Relaxed surfaces of IrGa2Cu3O6 (P63/mcm)

Miller indices refer to the conventional cell with roughly a = 5.2 Å, c = 11.4 Å. A slab's termination, or an adsorbate's site, needn't be the most stable one. Unless it was free, the lattice is the bulk crystal's, which may come from another functional.

A (10-10) slab with CO added as an adsorbate (1 C, 12 Cu, 8 Ga, 4 Ir and 25 O atoms), relaxed in r2SCAN with the first 16 atoms held:
50
Lattice="5.2486 0 0 0 11.377 0 0 0 21.9867" pbc="T T F"
O 1.529 0.982 5.887
O 1.528 4.711 5.889
O 3.704 6.671 5.893
O 3.706 10.397 5.889
Cu 1.448 2.845 6.087
Cu 3.781 8.534 6.089
Ga 5.243 0 6.154
Ga 5.241 5.691 6.161
Ir 2.62 0.003 7.407
Ir 2.616 5.689 7.41
O 4.385 1.024 7.535
O 4.382 4.668 7.539
O 0.853 6.712 7.541
O 0.857 10.356 7.538
Cu 4.375 2.846 7.602
Cu 0.87 8.534 7.605
Cu 1.709 2.843 8.908
Cu 3.523 8.536 8.906
Ga 5.242 0 9.05
O 1.703 0.986 8.981
O 1.7 4.701 8.979
O 3.533 6.676 8.981
O 3.534 10.394 8.976
Ga 5.241 5.689 9.051
Ga 2.617 0.009 10.445
Ga 2.617 5.682 10.435
O 4.33 0.992 10.501
O 4.328 4.705 10.511
O 0.913 6.673 10.509
O 0.913 10.385 10.502
Cu 4.342 2.847 10.579
Cu 0.902 8.53 10.57
Cu 1.748 2.828 11.908
O 3.478 6.71 11.949
Cu 3.502 8.529 11.858
O 3.478 10.349 11.922
O 1.767 1.003 11.986
O 1.757 4.658 11.952
Ir 5.244 5.69 12.08
Ir 5.247 11.376 12.071
Ga 2.617 5.685 13.327
Cu 4.095 2.864 13.38
Cu 1.143 8.528 13.386
Ga 2.662 11.313 13.365
O 4.169 1.016 13.561
O 4.16 4.722 13.606
O 1.085 6.668 13.603
O 1.059 10.387 13.569
C 3.656 10.023 15.063
O 4.082 9.658 16.04

A (10-10) slab with CO added as an adsorbate (1 C, 12 Cu, 8 Ga, 4 Ir and 25 O atoms), relaxed in r2SCAN with the first 16 atoms held:
50
Lattice="5.2486 0 0 0 11.377 0 0 0 21.9867" pbc="T T F"
O 1.529 0.982 5.887
O 1.528 4.711 5.889
O 3.704 6.671 5.893
O 3.706 10.397 5.889
Cu 1.448 2.845 6.087
Cu 3.781 8.534 6.089
Ga 5.243 0 6.154
Ga 5.241 5.691 6.161
Ir 2.62 0.003 7.407
Ir 2.616 5.689 7.41
O 4.385 1.024 7.535
O 4.382 4.668 7.539
O 0.853 6.712 7.541
O 0.857 10.356 7.538
Cu 4.375 2.846 7.602
Cu 0.87 8.534 7.605
Cu 1.701 2.846 8.826
Cu 3.511 8.534 8.93
O 1.697 0.996 8.965
O 1.693 4.696 8.969
O 3.527 6.669 8.99
O 3.53 10.4 8.987
Ga 5.242 11.371 9.049
Ga 5.239 5.698 9.054
Ga 2.615 0.06 10.441
Ga 2.612 5.632 10.445
O 4.337 1.006 10.5
Cu 4.353 2.846 10.501
O 4.335 4.686 10.504
O 0.921 6.661 10.523
O 0.923 10.409 10.52
Cu 0.925 8.535 10.598
O 3.492 6.703 11.937
Cu 3.497 8.535 11.856
O 3.493 10.367 11.934
O 1.767 1.091 11.955
O 1.765 4.602 11.959
Ir 0.005 0.026 12.077
Ir 0.004 5.667 12.081
Cu 1.586 2.846 12.881
Ga 2.612 0.002 13.299
Ga 2.61 5.691 13.303
Cu 1.153 8.535 13.376
Cu 4.134 2.847 13.502
O 4.151 0.976 13.615
O 4.149 4.717 13.618
O 1.077 6.671 13.585
O 1.078 10.4 13.583
C 1.07 2.842 14.611
O 0.98 2.84 15.751

A (10-10) slab with H2O added as an adsorbate (12 Cu, 8 Ga, 2 H, 4 Ir and 25 O atoms), relaxed in r2SCAN with the first 16 atoms held:
51
Lattice="5.2486 0 0 0 11.377 0 0 0 21.9867" pbc="T T F"
O 1.529 0.982 5.887
O 1.528 4.711 5.889
O 3.704 6.671 5.893
O 3.706 10.397 5.889
Cu 1.448 2.845 6.087
Cu 3.781 8.534 6.089
Ga 5.243 0 6.154
Ga 5.241 5.691 6.161
Ir 2.62 0.003 7.407
Ir 2.616 5.689 7.41
O 4.385 1.024 7.535
O 4.382 4.668 7.539
O 0.853 6.712 7.541
O 0.857 10.356 7.538
Cu 4.375 2.846 7.602
Cu 0.87 8.534 7.605
Cu 1.715 2.843 8.906
Cu 3.522 8.543 8.912
Ga 5.244 0.014 9.04
O 1.707 0.985 8.982
O 1.699 4.702 8.979
Ga 5.24 5.694 9.045
O 3.532 6.685 8.974
O 3.531 10.399 8.998
Ga 2.615 5.705 10.43
O 4.321 1.021 10.474
Cu 4.328 2.866 10.537
O 4.315 4.718 10.5
O 0.906 6.67 10.504
O 0.894 10.382 10.485
Ga 2.628 11.375 10.474
Cu 0.886 8.528 10.576
O 1.796 1.012 11.936
Cu 1.747 2.837 11.869
O 1.759 4.661 11.945
O 3.476 6.734 11.951
Cu 3.476 8.578 11.978
Ir 5.248 11.369 12.03
Ir 5.238 5.69 12.076
O 3.455 10.419 12.098
Ga 2.612 5.7 13.321
Cu 1.049 8.435 13.323
Cu 4.194 2.932 13.366
O 0.951 10.249 13.445
Ga 2.429 0.036 13.501
O 4.338 1.039 13.582
O 4.159 4.756 13.617
O 1.054 6.608 13.627
H 4.936 0.877 14.341
O 1.803 0.928 14.966
H 2.357 1.653 15.266

A (10-10) slab with H2O added as an adsorbate (12 Cu, 8 Ga, 2 H, 4 Ir and 25 O atoms), relaxed in r2SCAN with the first 16 atoms held:
51
Lattice="5.2486 0 0 0 11.377 0 0 0 21.9867" pbc="T T F"
O 1.529 0.982 5.887
O 1.528 4.711 5.889
O 3.704 6.671 5.893
O 3.706 10.397 5.889
Cu 1.448 2.845 6.087
Cu 3.781 8.534 6.089
Ga 5.243 0 6.154
Ga 5.241 5.691 6.161
Ir 2.62 0.003 7.407
Ir 2.616 5.689 7.41
O 4.385 1.024 7.535
O 4.382 4.668 7.539
O 0.853 6.712 7.541
O 0.857 10.356 7.538
Cu 4.375 2.846 7.602
Cu 0.87 8.534 7.605
Cu 1.716 2.841 8.908
Cu 3.522 8.542 8.913
Ga 5.246 0.013 9.04
O 1.709 0.984 8.984
O 1.7 4.7 8.979
Ga 5.241 5.692 9.045
O 3.533 6.683 8.975
O 3.532 10.399 8.998
Ga 2.617 5.701 10.431
O 4.325 1.017 10.476
Cu 4.332 2.863 10.538
O 4.317 4.715 10.499
O 0.908 6.666 10.505
O 0.897 10.379 10.484
Ga 2.632 11.373 10.476
Cu 0.889 8.524 10.576
O 1.803 1.006 11.945
Cu 1.75 2.831 11.873
O 1.761 4.656 11.945
O 3.478 6.729 11.952
Cu 3.48 8.572 11.974
Ir 0.005 11.364 12.03
Ir 5.24 5.685 12.076
O 3.462 10.412 12.093
Ga 2.615 5.694 13.322
Cu 1.054 8.43 13.323
Cu 4.198 2.927 13.369
O 0.956 10.245 13.443
Ga 2.441 0.023 13.505
O 4.343 1.031 13.585
O 4.162 4.751 13.618
O 1.057 6.603 13.627
H 4.933 0.863 14.348
O 1.845 0.887 14.994
H 2.429 1.574 15.323

A (10-10) slab (12 Cu, 8 Ga, 4 Ir and 24 O atoms), relaxed in r2SCAN with the first 16 atoms held:
48
Lattice="5.2486 0 0 0 11.377 0 0 0 21.9867" pbc="T T F"
O 1.529 0.982 5.887
O 1.528 4.711 5.889
O 3.704 6.671 5.893
O 3.706 10.397 5.889
Cu 1.448 2.845 6.087
Cu 3.781 8.534 6.089
Ga 5.243 0 6.154
Ga 5.241 5.691 6.161
Ir 2.62 0.003 7.407
Ir 2.616 5.689 7.41
O 4.385 1.024 7.535
O 4.382 4.668 7.539
O 0.853 6.712 7.541
O 0.857 10.356 7.538
Cu 4.375 2.846 7.602
Cu 0.87 8.534 7.605
Cu 1.711 2.846 8.905
Cu 3.524 8.534 8.904
Ga 5.244 0.002 9.049
O 1.703 0.988 8.977
O 1.7 4.703 8.98
O 3.533 6.676 8.98
O 3.536 10.393 8.976
Ga 5.241 5.69 9.053
Ga 2.619 0.002 10.434
Ga 2.617 5.69 10.437
O 4.327 0.988 10.507
O 4.324 4.703 10.51
O 0.909 6.676 10.51
O 0.912 10.392 10.507
Cu 4.335 2.845 10.582
Cu 0.901 8.534 10.582
O 1.759 1.024 11.947
Cu 1.745 2.846 11.881
O 1.756 4.667 11.95
O 3.477 6.712 11.95
Cu 3.492 8.534 11.881
O 3.48 10.356 11.946
Ir 5.244 0.001 12.076
Ir 5.241 5.69 12.079
Ga 2.619 0.001 13.327
Ga 2.617 5.69 13.331
Cu 4.075 2.846 13.396
Cu 1.161 8.534 13.396
O 4.155 0.982 13.594
O 4.153 4.709 13.597
O 1.081 6.67 13.597
O 1.083 10.398 13.594
